Relaxed structures: amorphous Sb29Ge8Se53Te10

A learned potential made each cell by melting and quenching, and DFT then relaxed it at 0 K.

A cell of the glass, with its volume free (Ge8Sb28Se52Te10), relaxed in r2SCAN+rVV10:
98
Lattice="14.5123 0 0 0 14.5123 0 0 0 14.5123" pbc="T T T"
Sb 4.781 13.678 0.106
Se 6.931 0.515 0.522
Sb 11.421 8.985 0.619
Se 10.758 6.434 0.722
Sb 0.836 13.931 0.696
Se 0.414 7.765 0.781
Se 1.186 11.339 1.044
Se 4.766 3.802 1.276
Sb 2.414 5.07 1.475
Sb 4.239 8.725 1.676
Se 6.032 12.198 1.962
Se 3.154 0.082 2.092
Se 9.471 12.858 2.225
Te 6.677 7.379 2.266
Sb 8.128 9.925 2.323
Se 13.042 4.04 2.401
Te 12.382 0.359 2.857
Se 8.952 1.966 2.915
Ge 3.842 2.372 2.893
Sb 11.903 6.247 3.107
Se 10.477 9.208 3.18
Sb 11.761 12.072 3.21
Te 4.442 10.907 3.479
Te 2.56 7.368 3.588
Se 1.963 3.498 3.675
Sb 7.367 3.531 4.207
Se 9.687 5.66 4.333
Se 5.357 1.676 4.565
Sb 14.369 0.721 4.829
Se 4.274 5.86 4.77
Se 0.27 12.662 4.897
Sb 9.557 0.734 5.122
Se 7.347 13.679 5.406
Te 6.054 7.423 5.637
Sb 8.417 11.306 5.577
Se 10.921 12.088 5.737
Se 13.574 6.79 6.015
Sb 12.701 9.278 6.239
Se 8.388 2.706 6.456
Se 3.97 13.132 6.488
Se 1.905 9.966 6.701
Ge 1.809 12.332 6.709
Se 12.709 1.05 6.811
Se 10.299 8.402 6.825
Sb 10.613 5.761 6.858
Se 2.399 1.659 7.067
Sb 4.35 3.387 7.09
Sb 4.491 10.311 7.226
Se 8.147 6.051 7.978
Se 7.918 10.937 8.085
Se 13.684 3.897 8.152
Te 4.792 7.585 8.183
Sb 12.929 13.359 8.191
Sb 6.995 13.467 8.425
Se 9.393 0.071 8.639
Ge 1.341 3.105 8.621
Sb 14.267 6.404 8.551
Se 2.836 4.933 8.742
Se 0.947 13.288 8.723
Se 13.211 9.68 8.794
Te 5.885 2.041 9.062
Se 11.863 6.221 9.645
Se 4.251 11.286 9.631
Sb 10.969 8.665 9.732
Ge 8.192 5.17 10.136
Se 12.628 0.096 10.479
Se 9.367 3.159 10.491
Sb 4.003 0.462 10.588
Se 1.204 2.023 10.726
Ge 10.352 14.025 10.722
Sb 4.493 9.098 10.987
Se 6.01 5.186 11.074
Se 10.122 11.668 11.139
Te 6.426 13.429 11.383
Se 7.059 9.007 11.456
Se 0.375 5.907 11.762
Se 9.408 6.456 11.886
Se 1.222 9.475 11.9
Sb 12.647 11.355 11.921
Sb 2.391 4.066 12.016
Se 12.181 8.809 12.234
Te 1.525 13.426 12.479
Sb 7.132 1.61 12.645
Ge 9.875 4.095 12.658
Se 9.848 0.575 12.781
Se 4.276 1.756 12.821
Se 12.059 3.313 12.904
Sb 6.919 6.814 12.915
Ge 1.442 7.472 13.229
Se 4.471 10.557 13.319
Ge 2.17 11.079 13.376
Se 3.619 6.544 13.61
Sb 9.47 12.538 14.042
Te 1 2.968 14.292
Se 8.25 3.775 14.268
Se 8.997 9.621 14.309
Se 12.071 12.269 14.32
Sb 13.331 5.007 14.45

A cell of the glass, with its volume free (Ge8Sb30Se54Te10), relaxed in r2SCAN+rVV10:
102
Lattice="14.6918 0 0 0 14.6918 0 0 0 14.6918" pbc="T T T"
Se 0.342 10.136 0.106
Se 5.401 12.692 0.082
Ge 0.316 12.495 0.352
Sb 12.467 9.816 0.504
Te 11.115 2.932 0.818
Se 3.898 1.865 0.854
Te 7.187 4.828 0.868
Se 13.215 7.4 1.259
Ge 1.939 3 1.454
Se 14.634 1.689 1.578
Se 7.661 0.985 1.733
Se 8.56 12.025 1.7
Se 9.285 8.471 1.762
Te 3.968 11.474 1.816
Ge 8.774 3.083 1.926
Sb 9.833 14.273 2.209
Sb 10.981 6.429 2.439
Se 4.581 7.542 2.743
Se 0.72 12.584 2.69
Se 12.212 10.964 2.832
Sb 5.95 9.742 2.883
Ge 9.904 10.449 2.931
Ge 0.211 0.128 3.328
Se 2.424 4.571 3.268
Sb 6.657 5.984 3.41
Se 13.18 4.732 3.537
Te 0.333 8.449 3.571
Te 4.748 3.804 4.046
Se 9.124 4.012 4.047
Se 11.195 7.605 4.723
Se 1.889 0.83 4.831
Se 9.49 14.353 4.794
Te 12.864 14.649 4.868
Sb 7.682 12.51 4.95
Se 5.221 14.377 4.994
Sb 11.649 3.148 5.196
Sb 13.577 6.696 5.223
Se 9.295 10.391 5.215
Sb 3.564 12.372 5.44
Se 5.324 10.361 5.491
Se 1.267 9.579 5.763
Sb 3.473 8.165 6.114
Se 7.198 2.252 6.378
Se 14.059 3.47 6.681
Sb 0.219 0.911 6.841
Se 2.261 5.642 6.831
Te 6.234 6.677 6.789
Sb 4.6 4.276 7.049
Te 10.324 5.044 7.006
Te 12.334 9.741 7.259
Sb 5.891 0.066 7.487
Se 10.933 1.166 7.499
Se 3.015 1.688 7.515
Se 7.704 12.817 7.538
Sb 11.319 12.375 7.786
Se 3.596 12.677 8.064
Sb 9.018 2.817 8.165
Se 8.78 8.562 8.311
Se 3.304 8.945 8.618
Se 13.709 13.038 8.685
Sb 14.606 10.485 8.803
Sb 13.013 4.324 8.997
Se 14.513 7.484 9.021
Sb 7.759 6.374 9.225
Sb 5.106 10.747 9.16
Sb 2.138 6.088 9.511
Se 12.01 1.929 9.643
Ge 3.078 1.871 9.835
Sb 10.814 9.011 9.879
Se 10.344 11.569 10.077
Se 4.119 4.04 10.168
Se 0.623 4.127 10.294
Se 8.41 0.332 10.452
Sb 6.515 2.189 10.47
Se 5.985 7.586 10.728
Se 4.649 0.381 10.874
Se 1.028 1.258 10.904
Se 13.587 10.181 11.3
Ge 14.33 7.924 11.373
Se 3.774 11.035 11.413
Sb 1.083 13.397 11.473
Se 9.39 5.246 11.605
Se 7.531 11.548 11.789
Sb 12.912 13.815 12.019
Se 12.92 6.154 12.072
Se 1.849 7.622 12.231
Te 12.962 1.975 12.491
Se 9.565 8.91 12.535
Sb 7.479 14.014 12.63
Sb 7.326 7.363 12.911
Sb 10.155 2.004 13.024
Se 6.611 2.877 12.981
Ge 5.568 11.045 13.012
Sb 3.975 3.174 13.23
Sb 10.663 6.602 13.333
Se 9.889 14.119 13.609
Se 1.989 13.641 13.896
Se 4.385 5.664 13.987
Se 5.695 9.034 14.233
Se 0.934 4.193 14.31
Sb 2.045 6.532 14.635
Se 12.811 13.225 14.563

A cell of the glass, with its volume free (Ge8Sb28Se52Te10), relaxed in r2SCAN+rVV10:
98
Lattice="14.5984 0 0 0 14.5984 0 0 0 14.5984" pbc="T T T"
Sb 10.205 10.111 0.108
Se 10.432 5.753 0.232
Se 8.268 11.931 0.194
Ge 14.22 7.902 0.342
Se 3.054 13.788 0.483
Se 12.579 2.768 0.663
Se 14.587 5.646 0.797
Se 4.078 6.468 1.195
Se 11.205 14.074 1.241
Ge 3.039 8.542 1.501
Se 4.635 10.306 1.596
Sb 0.975 12.518 1.555
Sb 12.271 5.002 1.924
Se 0.305 0.411 1.983
Ge 9.234 0.595 2.137
Se 9.399 8.774 2.175
Se 13.019 8.904 2.157
Se 6.859 3.46 2.378
Sb 4.31 3.607 2.806
Te 12.586 11.953 3.248
Se 7.709 13.798 3.265
Se 4.058 1.044 3.409
Sb 7.671 10.367 3.365
Se 9.909 2.417 3.531
Se 2.144 7.944 3.639
Ge 1.755 1.304 3.669
Se 1.061 3.618 3.712
Sb 12.349 1.462 3.79
Ge 14.502 8.643 4.007
Se 6.388 8.149 4.303
Se 9.943 6.578 4.939
Se 11.753 13.756 4.915
Sb 7.237 3.897 4.954
Se 13.794 6.648 5.113
Se 4.751 4.617 5.159
Te 14.212 10.874 5.306
Se 5.603 12.052 5.297
Se 9.285 10.688 5.371
Sb 8.667 14.547 5.597
Se 0.993 0.654 5.83
Ge 0.242 2.921 5.879
Se 12.474 2.991 5.937
Sb 4.589 9.68 5.87
Se 6.54 1.526 5.977
Sb 11.733 7.651 6.434
Sb 8.089 7.883 6.4
Sb 7.643 12.126 6.945
Se 7.346 5.563 7.485
Se 3.268 7.155 7.542
Te 1.538 3.952 7.858
Se 2.179 10.401 7.857
Se 5.942 9.455 8.019
Se 11.01 12.408 8.112
Te 9.846 1.576 8.235
Se 11.917 5.694 8.16
Sb 0.736 6.755 8.197
Te 2.262 12.822 8.614
Se 5.692 14.314 8.581
Sb 7.057 1.959 8.819
Se 9.482 8.863 9.087
Se 13.167 9.22 9.229
Sb 3.51 8.809 9.528
Ge 11.173 10.497 9.503
Sb 12.937 2.605 9.858
Sb 6.784 6.503 9.898
Se 4.943 4.625 10.025
Te 14.533 12.862 10.098
Sb 10.113 14.072 10.074
Sb 11.05 6.872 10.342
Te 1.084 2.226 10.451
Se 1.301 7.488 10.64
Se 7.458 11.544 10.668
Te 8.951 5.007 10.979
Sb 5.895 13.632 11.093
Se 12.041 0.708 11.429
Se 7.591 0.979 11.375
Sb 14.011 9.983 11.595
Te 12.929 4.746 11.733
Se 11.615 11.336 11.69
Se 3.163 11.085 12.242
Ge 4.538 4.149 12.307
Se 5.361 7.877 12.346
Sb 1.575 13.459 12.41
Se 4.255 1.794 12.7
Sb 6.9 10.121 12.797
Se 0.348 1.454 12.875
Se 8.991 8.624 12.91
Se 2.396 4.89 12.965
Se 12.692 8.18 13.17
Sb 10.872 3.61 13.42
Sb 9.741 13.801 13.674
Se 6.348 4.472 13.815
Se 14.218 12.515 13.91
Sb 4.64 11.971 14.114
Sb 2.293 2.608 14.233
Se 1.543 9.165 14.381
Te 8.084 1.302 14.54
Sb 6.344 6.957 14.571

A cell of the glass, with its volume free (Ge8Sb30Se54Te10), relaxed in r2SCAN+rVV10:
102
Lattice="14.7222 0 0 0 14.7222 0 0 0 14.7222" pbc="T T T"
Ge 11.723 14.089 0.038
Se 8.075 6.884 0.164
Sb 6.695 10.417 0.288
Se 5.106 12.668 0.298
Se 10.81 11.905 0.4
Se 2.419 11.512 0.47
Se 10.562 4.003 0.604
Se 0.958 6.155 0.674
Se 7.466 13.5 0.669
Sb 9.428 1.679 0.905
Sb 0.667 3.61 0.968
Sb 3.409 8.639 1.549
Sb 2.737 0.518 1.574
Se 13.977 9.836 1.788
Se 11.596 0.713 1.979
Se 0.284 0.021 2.2
Ge 11.987 11.06 2.259
Se 6.05 1.626 2.54
Se 2.789 2.999 2.513
Te 4.745 6.256 2.549
Se 12.441 6.465 2.604
Se 10.449 9.437 3.114
Se 4.774 10.295 3.078
Te 7.355 14.135 3.129
Sb 7.866 4.738 3.463
Sb 0.422 12.132 3.636
Sb 8.583 11.18 3.724
Te 6.8 8.886 3.914
Se 12.571 12.71 3.86
Te 3.81 13.914 3.942
Sb 13.441 8.423 4.045
Se 14.193 3.877 4.113
Te 9.526 2.51 4.192
Te 1.434 7.479 4.209
Sb 0.751 1.563 4.638
Sb 11.39 5.281 4.629
Sb 4.806 1.956 4.863
Se 9.065 6.568 4.914
Se 6.146 4.385 5.406
Se 1.842 13.503 5.522
Se 13.354 0.557 5.901
Se 14.485 10.749 5.94
Sb 0.563 5.34 5.988
Se 8.978 11.965 6.131
Se 6.552 0.539 6.221
Se 5.109 11.803 6.202
Sb 2.02 9.629 6.471
Sb 8.032 2.651 6.737
Te 12.85 6.631 6.729
Sb 11.75 2.766 7.022
Te 2.16 2.468 7.133
Sb 7.065 10.261 7.118
Se 4.809 8.317 7.585
Se 10.033 0.927 7.803
Sb 11.794 12.811 7.945
Se 11.986 10.148 7.956
Sb 0.177 0.742 8.148
Se 4.251 4.666 8.053
Se 1.232 7.947 8.414
Se 10.17 4.536 8.476
Ge 4.524 12.195 8.455
Sb 6.18 6.348 8.559
Se 2.399 11.167 8.813
Se 13.293 2.589 9.099
Se 4.287 14.455 9.293
Se 8.935 8.719 9.5
Se 6.424 11.275 9.513
Sb 6.914 14.554 9.503
Se 7.035 2.524 9.666
Ge 3.331 8.855 9.685
Se 9.838 12.663 9.664
Ge 10.549 10.407 9.817
Se 13.649 12.908 9.882
Sb 9.632 2.758 10.236
Sb 14.147 9.349 10.207
Te 12.565 6.953 10.327
Sb 3.909 3.965 10.513
Se 1.429 4.8 10.581
Se 0.893 0.908 11.109
Te 5.23 6.366 11.242
Sb 13.054 0.203 11.457
Se 9.45 5.111 11.707
Se 4.107 11.33 11.804
Se 11.804 10.341 11.869
Sb 8.333 8.085 12.038
Ge 0.809 3.094 12.105
Se 6.981 14.152 12.096
Ge 11.094 8.024 12.236
Se 1.162 8.88 12.259
Sb 4.485 13.774 12.509
Se 8.022 10.609 12.791
Sb 1.656 11.438 12.754
Se 13.439 3.671 13.056
Sb 14.206 6.306 13.167
Se 10.208 0.442 13.304
Se 13.862 13.95 13.745
Se 2.431 2.914 13.825
Ge 8.794 4.757 13.951
Se 4.88 8.741 14.063
Se 6.868 3.456 14.27
Se 12.037 7.309 14.281
Sb 5.634 5.928 14.583

A cell of the glass, with its volume free (Ge8Sb28Se52Te10), relaxed in r2SCAN+rVV10:
98
Lattice="14.5592 0 0 0 14.5592 0 0 0 14.5592" pbc="T T T"
Sb 14.536 3.213 0.046
Se 1.609 5.333 0.241
Se 12.395 10.672 0.316
Se 1.35 11.266 0.29
Sb 11.393 13.083 0.414
Te 8.896 9.925 0.469
Sb 3.625 3.518 0.559
Ge 7.281 7.904 0.819
Te 5.097 0.801 0.922
Sb 2.201 0.223 1.164
Sb 7.391 4.268 1.202
Se 8.213 13.661 1.193
Se 11.236 1.965 1.415
Se 13.028 5.312 1.445
Sb 6.478 11.297 1.496
Se 5.13 5.241 2.001
Se 8.671 6.394 2.022
Te 5.129 8.784 1.963
Se 0.839 2.166 2.303
Te 0.987 8.237 2.438
Sb 11.16 4.199 2.839
Sb 0.823 5.484 2.988
Se 13.323 13.724 3.343
Sb 6.379 0.596 3.446
Ge 11.683 0.904 3.516
Se 8.01 3.02 3.454
Te 4.811 12.435 3.72
Se 11.48 8.976 3.923
Sb 10.754 11.916 4.068
Ge 13.699 8.426 4.24
Se 8.352 10.666 4.227
Se 9.84 14.481 4.525
Se 1.803 14.271 4.619
Se 4.524 1.77 4.733
Se 12.42 2.846 4.717
Sb 6.017 4.35 4.928
Se 13.536 6.166 5.189
Se 6.759 6.884 5.244
Te 2.886 5.099 5.351
Ge 6.712 11.808 5.442
Sb 14.237 13.233 5.828
Sb 1.316 2.666 5.998
Se 0.125 9.675 5.989
Sb 3.711 14.145 6.398
Se 10.217 5.531 6.534
Se 7.399 13.826 6.517
Se 11.415 12.073 6.567
Sb 9.711 3.051 7.03
Se 5.561 10.382 6.962
Sb 0.796 6.55 7.115
Sb 12.29 9.599 7.129
Se 13.543 0.845 7.163
Se 7.083 3.449 7.251
Sb 7.892 6.332 7.463
Se 2.103 12.195 7.627
Se 9.181 8.775 7.667
Se 2.813 1.618 7.851
Se 0.123 4.108 7.959
Ge 7.299 9.859 8.495
Se 13.254 7.078 8.924
Ge 7.05 13.603 8.891
Se 3.882 5.499 9.046
Se 2.141 8.816 9.262
Se 13.286 10.774 9.312
Sb 0.064 0.036 9.46
Se 10.885 3.091 9.45
Sb 3.679 11.49 9.513
Se 8.523 0.782 9.584
Se 4.863 13.956 9.624
Se 8.26 11.707 9.676
Sb 2.076 3.802 9.88
Se 6.126 8.44 9.992
Ge 14.401 8.821 10.016
Se 12.311 13.635 10.226
Sb 9.99 5.365 10.281
Se 7.501 4.59 10.593
Se 14.115 2.16 10.884
Sb 3.135 7.036 10.997
Ge 7.416 2.3 11.15
Te 10.168 8.804 11.187
Se 1.005 5.603 11.39
Te 4.855 1.923 11.618
Se 2.296 12.28 11.601
Sb 12.018 0.884 12.009
Sb 7.466 9.407 12.117
Se 14.522 8.66 12.393
Se 10.193 12.958 12.64
Se 4.937 4.167 12.942
Sb 14.096 11.264 12.947
Te 10.951 5.084 12.95
Se 8.604 1.981 13.197
Se 6.845 7.11 13.169
Sb 3.197 10.452 13.25
Sb 7.876 14.039 13.234
Se 1.955 1.516 13.5
Te 10.973 7.826 13.626
Se 5.156 12.069 13.906
Se 13.501 14.273 13.905

A cell of the glass, with its volume free (Ge8Sb30Se54Te10), relaxed in r2SCAN+rVV10:
102
Lattice="14.7689 0 0 0 14.7689 0 0 0 14.7689" pbc="T T T"
Sb 4.308 0.639 0.002
Se 12.179 3.972 0.306
Se 13.931 7.112 0.338
Se 0.73 10.706 0.301
Sb 3.426 8.756 0.437
Sb 10.858 1.725 0.45
Se 7.535 2.639 0.522
Sb 5.467 4.283 0.749
Se 9.12 6.238 0.682
Se 5.903 7.885 0.665
Te 4.28 11.757 0.886
Se 12.922 0.127 1.049
Ge 1.094 6.155 1.395
Se 3.731 2.569 1.666
Se 8.064 10.951 1.724
Ge 10.823 5.123 1.878
Se 0.461 4.089 2.359
Ge 6.712 9.146 2.494
Se 2.361 7.53 2.804
Ge 7.669 3.033 2.86
Sb 10.027 9.66 2.925
Se 12.837 11.727 3.044
Se 12.215 6.593 3.136
Ge 12.081 13.968 3.084
Se 9.746 14.185 3.057
Se 6.188 4.823 3.248
Se 9.927 3.591 3.533
Sb 1.49 0.32 3.552
Se 8.293 7.784 3.598
Se 3.941 14.244 3.833
Se 7.116 0.954 3.868
Se 5.086 10.039 3.94
Sb 2.311 4.379 4.399
Sb 13.252 4.71 4.694
Te 0.694 12.676 4.987
Se 12.622 0.293 5.105
Sb 4.913 1.466 5.241
Se 9.739 10.874 5.168
Sb 9.974 0.742 5.293
Se 1.56 2.045 5.499
Sb 4.817 7.952 5.539
Sb 12.243 11.567 5.646
Se 0.577 5.808 5.703
Se 13.14 9.094 5.653
Sb 10.771 7.869 5.954
Se 8.231 5.922 6.424
Se 2.898 9.376 6.622
Se 4.153 4.993 6.711
Sb 4.436 12.38 6.692
Se 12.068 5.79 6.846
Se 9.079 13.583 6.751
Sb 9.708 3.915 7.222
Te 1.912 13.563 7.298
Se 5.412 14.734 7.346
Se 6.45 8.923 7.389
Se 7.4 2.619 7.611
Sb 14.642 9.267 8.319
Se 13.812 3.577 8.451
Te 10.129 8.94 8.501
Se 10.957 1.05 8.565
Sb 8.34 0.445 8.659
Sb 7.936 7.13 8.702
Se 2.713 2.35 8.862
Ge 3.443 4.6 8.89
Sb 4.026 9.348 9.044
Se 13.032 11.199 8.992
Se 4.953 11.755 9.175
Se 14.214 0.411 9.461
Se 1.906 6.32 9.58
Se 10.01 4.77 9.683
Se 13.244 7.529 9.711
Ge 14.466 5.467 9.762
Sb 0.432 12.707 9.841
Sb 11.845 2.94 10.159
Se 1.614 10.211 10.27
Te 5.488 4.858 10.518
Sb 5.527 2.034 10.719
Se 2.727 14.01 10.719
Sb 1.36 1.44 10.946
Te 9.942 12.86 10.945
Te 8.707 10.385 11.331
Te 8.22 2.031 11.776
Se 14.086 4.737 12.004
Se 5.981 13.453 12.167
Se 7.86 7.187 12.3
Te 4.392 9.602 12.309
Se 14.22 12.85 12.384
Ge 8.174 14.286 12.451
Se 11.476 7.503 12.625
Se 11.57 1.242 12.767
Sb 0.3 7.045 12.761
Se 4.162 2.498 12.909
Sb 9.77 5.553 12.966
Sb 13.827 10.338 13.1
Sb 11.478 13.398 13.546
Sb 6.276 11.19 13.601
Sb 2.274 12.279 13.616
Sb 9.592 8.953 13.668
Te 2.64 5.945 13.998
Se 11.681 10.694 14.496
Se 8.99 13.746 14.597
Se 1.82 14.667 14.66
